Relaxed structures: I41/amd TiO2(112) on I4/mmm Ba4Sb2O(001)

1 cell of TiO2(112) on 1 of Ba4Sb2O(001), with [11-1] along [010]; the film is strained by −1.9% and −3.8% in the plane and +3.2% along its normal. The learned potential PET-MAD placed the film on the substrate, for up to three pairs of terminations. DFT then relaxed up to 6 Å on each side of the interface, with the rest of the substrate held and the rest of the film rigid, and the same atoms of each slab alone.

The interface (12 Ba, 35 O, 6 Sb and 16 Ti atoms), relaxed in r2SCAN+rVV10:
69
Lattice="5.2513 0 0 0 5.2513 0 0 0 60.48" pbc="T T F"
Ba 0 0.003 7.298
Sb 2.627 2.626 7.865
O 0.005 0.003 9.934
Ba 2.623 0 10.282
Ba 0.003 2.629 10.285
Sb 2.626 2.626 12.919
Ba 0 0 13.519
Ba 2.626 2.626 16.419
Sb 0 0 17.018
Ba 2.626 0 19.527
Ba 0 2.626 19.527
O 2.626 2.626 19.527
Sb 0 0 22.035
Ba 2.626 2.626 22.635
Ba 0 0 25.534
Sb 2.626 2.626 26.134
O 0.003 0.015 28.247
Ba 2.628 0.008 28.611
Ba 0.002 2.642 28.613
Sb 2.63 2.652 31.115
Ba 0.011 0.108 32.032
O 1.273 4.724 34.328
O 3.987 0.412 34.357
Ti 2.494 0.487 35.41
Ti 5.109 4.581 35.509
O 3.291 4.568 36.484
O 0.697 0.442 36.566
O 2.632 1.98 36.612
O 0.006 3.042 36.619
Ti 1.074 1.84 37.807
Ti 3.69 3.207 37.795
O 4.614 1.876 38.761
O 1.988 3.19 38.751
O 1.443 0.579 39.182
O 4.058 4.496 39.15
Ti 5.007 0.632 40.185
Ti 2.381 4.42 40.184
O 3.339 0.501 41.214
O 0.708 4.539 41.203
O 0.062 1.927 41.566
O 2.692 3.138 41.575
Ti 3.643 1.795 42.593
Ti 1.018 3.257 42.594
O 1.97 1.913 43.612
O 4.601 3.126 43.622
O 3.954 0.512 43.983
O 1.325 4.552 43.975
Ti 2.28 0.632 45.002
Ti 4.905 4.42 45.001
O 0.612 0.501 46.031
O 3.232 4.539 46.02
O 2.587 1.927 46.383
O 5.216 3.138 46.392
Ti 0.916 1.795 47.41
Ti 3.542 3.257 47.411
O 4.504 1.89 48.42
O 1.88 3.163 48.423
O 1.282 0.527 48.786
O 3.907 4.532 48.783
Ti 4.84 0.563 49.802
Ti 2.214 4.489 49.801
O 3.232 0.492 50.884
O 0.604 4.563 50.883
O 0.001 1.891 51.095
O 2.625 3.165 51.097
Ti 3.428 1.997 52.156
Ti 0.803 3.058 52.158
O 1.939 1.943 53.162
O 4.562 3.115 53.162

The strained slab of I41/amd TiO2(112) alone (32 O and 16 Ti atoms), relaxed in r2SCAN+rVV10:
48
Lattice="5.2513 0 0 0 5.2513 0 0 0 32" pbc="T T F"
O 4.007 0.5 6.641
O 1.38 4.596 6.639
Ti 2.511 0.461 7.635
Ti 5.136 4.63 7.635
O 0.677 0.526 8.726
O 3.302 4.559 8.72
O 2.676 1.977 8.89
O 0.051 3.112 8.889
Ti 1.086 1.871 9.992
Ti 3.712 3.219 9.992
O 4.636 1.919 11.006
O 2.012 3.171 11.007
O 1.425 0.564 11.379
O 4.048 4.532 11.373
Ti 5.002 0.651 12.387
Ti 2.376 4.439 12.386
O 3.333 0.519 13.415
O 0.702 4.558 13.405
O 0.057 1.945 13.768
O 2.687 3.157 13.776
Ti 3.638 1.813 14.795
Ti 1.013 3.276 14.796
O 1.964 1.932 15.813
O 4.596 3.145 15.824
O 3.949 0.531 16.185
O 1.319 4.571 16.176
Ti 2.275 0.651 17.204
Ti 4.9 4.439 17.203
O 0.607 0.519 18.233
O 3.227 4.558 18.222
O 2.582 1.945 18.585
O 5.211 3.157 18.593
Ti 0.911 1.813 19.612
Ti 3.537 3.276 19.613
O 4.499 1.909 20.621
O 1.875 3.182 20.625
O 1.277 0.545 20.987
O 3.901 4.55 20.985
Ti 4.835 0.581 22.004
Ti 2.209 4.508 22.002
O 3.226 0.511 23.086
O 0.599 4.582 23.085
O 5.247 1.91 23.297
O 2.62 3.184 23.299
Ti 3.423 2.016 24.357
Ti 0.797 3.077 24.36
O 1.934 1.962 25.364
O 4.557 3.134 25.363
